Relaxed structures from a DFT study of the gas-phase reaction MoO2Br2 + cyclo[OSiH2OSiH2] → MoO2(OSiH2OSiH2Br)Br; second reactant: a molecular model of a siloxane ring of two Si, surface modeled: silica

They can include metastable forms and fragments. Learned potentials proposed many of the starting structures.

A free molecule (2 Br, 4 H, 1 Mo, 4 O and 2 Si atoms, singlet), relaxed in ωB97X-D3(BJ):
13
pbc="F F F"
Mo 1.463 -1.083 -1.132
Br 3.714 -0.374 -0.685
O 0.66 0.037 -2.066
O 1.561 -2.472 -2.037
O 0.493 -1.459 0.402
Si -0.896 -0.991 1.163
H -0.543 -0.643 2.554
H -1.874 -2.092 1.078
O -1.531 0.3 0.383
Si -1.072 1.837 0.083
H -1.201 2.147 -1.349
H -1.839 2.767 0.935
Br 1.062 2.025 0.671

The reactants' complex (2 Br, 4 H, 1 Mo, 4 O and 2 Si atoms, singlet), relaxed in ωB97X-D3(BJ):
13
pbc="F F F"
Mo 0.923 -0.598 1.684
Br -0.849 0.947 2.523
Br 1.693 -2.263 -0.008
O 2.291 0.3 1.922
O 0.821 -1.673 2.946
O -1.035 0.815 -2.072
Si 0.048 -0.419 -1.775
H 1.391 -0.114 -2.289
H -0.501 -1.727 -2.156
O -0.145 -0.035 -0.102
Si -1.26 1.231 -0.472
H -0.739 2.571 -0.17
H -2.636 0.964 -0.032
